Relaxed structures: Fm-3m CdF2(111) on Pa-3 SrN2O6(111)

9 cells of CdF2(111) on 1 of SrN2O6(111), with [1-10] along [10-1]; the film is strained by −4.8% and −4.8% in the plane and +7.1% along its normal. The learned potential PET-MAD placed the film on the substrate, for up to three pairs of terminations. DFT then relaxed up to 6 Å on each side of the interface, with the rest of the substrate held and the rest of the film rigid, and the same atoms of each slab alone.

The strained slab of Fm-3m CdF2(111) alone (54 Cd and 108 F atoms), relaxed in r2SCAN+rVV10:
162
Lattice="10.8668 0 0 -5.4334 9.411 0 0 0 32" pbc="T T F"
F 1.89 0.965 6.804
F 5.512 0.965 6.803
F 9.134 0.965 6.804
F 0.078 4.102 6.803
F 3.701 4.102 6.803
F 7.323 4.102 6.804
F -1.733 7.239 6.804
F 1.89 7.239 6.804
F 5.512 7.239 6.803
Cd -1.733 3.056 7.699
Cd 1.89 3.056 7.699
Cd 5.512 3.056 7.699
Cd -3.544 6.193 7.699
Cd 0.078 6.193 7.699
Cd 3.701 6.193 7.699
Cd -5.355 9.33 7.699
Cd -1.732 9.33 7.699
Cd 1.89 9.33 7.699
F 0.079 2.01 8.566
F 3.7 2.01 8.566
F 7.323 2.01 8.566
F -1.733 5.147 8.566
F 1.89 5.148 8.566
F 5.512 5.147 8.566
F -3.544 8.284 8.566
F 0.079 8.284 8.566
F 3.701 8.284 8.566
F -1.734 3.056 10.15
F 1.888 3.056 10.15
F 5.511 3.057 10.149
F -3.545 6.193 10.149
F 0.077 6.193 10.149
F 3.699 6.193 10.149
F -5.356 9.33 10.15
F -1.734 9.33 10.149
F 1.888 9.33 10.149
Cd 0.077 2.01 11.021
Cd 3.699 2.01 11.021
Cd 7.322 2.01 11.021
Cd -1.734 5.147 11.021
Cd 1.888 5.147 11.021
Cd 5.51 5.148 11.021
Cd -3.545 8.284 11.021
Cd 0.077 8.284 11.021
Cd 3.699 8.285 11.021
F 1.888 0.965 11.886
F 5.51 0.965 11.887
F 9.132 0.965 11.887
F 0.077 4.102 11.887
F 3.699 4.102 11.886
F 7.321 4.102 11.886
F -1.734 7.239 11.887
F 1.888 7.239 11.886
F 5.51 7.239 11.887
F 0.076 2.01 13.473
F 3.698 2.01 13.473
F 7.32 2.01 13.473
F -1.735 5.146 13.473
F 1.887 5.146 13.473
F 5.509 5.146 13.473
F -3.547 8.284 13.473
F 0.076 8.284 13.473
F 3.698 8.284 13.473
Cd 1.887 0.964 14.337
Cd 5.509 0.964 14.337
Cd 9.131 0.964 14.337
Cd 0.076 4.101 14.337
Cd 3.698 4.101 14.337
Cd 7.32 4.101 14.337
Cd -1.735 7.238 14.337
Cd 1.887 7.238 14.337
Cd 5.509 7.238 14.337
F -1.735 3.056 15.2
F 1.887 3.056 15.2
F 5.509 3.056 15.2
F -3.547 6.193 15.2
F 0.076 6.193 15.2
F 3.698 6.193 15.2
F -5.358 9.33 15.2
F -1.735 9.33 15.2
F 1.887 9.33 15.2
F 1.887 0.964 16.8
F 5.509 0.964 16.8
F 9.131 0.964 16.8
F 0.076 4.101 16.8
F 3.698 4.101 16.8
F 7.32 4.101 16.8
F -1.735 7.238 16.8
F 1.887 7.238 16.8
F 5.509 7.238 16.8
Cd -1.736 3.055 17.663
Cd 1.887 3.055 17.663
Cd 5.509 3.055 17.663
Cd -3.547 6.192 17.663
Cd 0.076 6.192 17.663
Cd 3.698 6.192 17.663
Cd -5.358 9.329 17.663
Cd -1.735 9.329 17.663
Cd 1.887 9.329 17.663
F 0.076 2.01 18.527
F 3.698 2.01 18.527
F 7.32 2.01 18.527
F -1.735 5.147 18.527
F 1.887 5.147 18.527
F 5.509 5.147 18.527
F -3.547 8.284 18.527
F 0.076 8.284 18.527
F 3.698 8.284 18.527
F -1.738 3.054 20.11
F 1.884 3.054 20.11
F 5.506 3.054 20.11
F -3.55 6.191 20.11
F 0.073 6.191 20.11
F 3.695 6.191 20.11
F -5.361 9.328 20.11
F -1.738 9.328 20.11
F 1.884 9.328 20.11
Cd 0.075 2.009 20.984
Cd 3.697 2.009 20.984
Cd 7.319 2.009 20.984
Cd -1.736 5.146 20.984
Cd 1.886 5.146 20.984
Cd 5.508 5.146 20.984
Cd -3.547 8.283 20.984
Cd 0.075 8.283 20.984
Cd 3.697 8.283 20.984
F 1.886 0.964 21.837
F 5.508 0.964 21.837
F 9.131 0.964 21.837
F 0.075 4.101 21.837
F 3.697 4.101 21.837
F 7.319 4.101 21.837
F -1.736 7.238 21.837
F 1.886 7.238 21.837
F 5.508 7.238 21.837
F 0.073 2.009 23.42
F 3.695 2.009 23.42
F 7.317 2.009 23.42
F -1.739 5.146 23.42
F 1.884 5.146 23.42
F 5.506 5.146 23.42
F -3.55 8.283 23.42
F 0.073 8.283 23.42
F 3.695 8.283 23.42
Cd 1.886 0.965 24.309
Cd 5.508 0.965 24.309
Cd 9.131 0.965 24.309
Cd 0.075 4.102 24.309
Cd 3.697 4.102 24.309
Cd 7.32 4.102 24.309
Cd -1.736 7.239 24.309
Cd 1.886 7.239 24.309
Cd 5.509 7.239 24.309
F -1.737 3.058 25.202
F 1.885 3.058 25.202
F 5.507 3.058 25.202
F -3.548 6.195 25.202
F 0.074 6.195 25.202
F 3.696 6.195 25.202
F -5.359 9.332 25.202
F -1.737 9.332 25.202
F 1.885 9.332 25.202
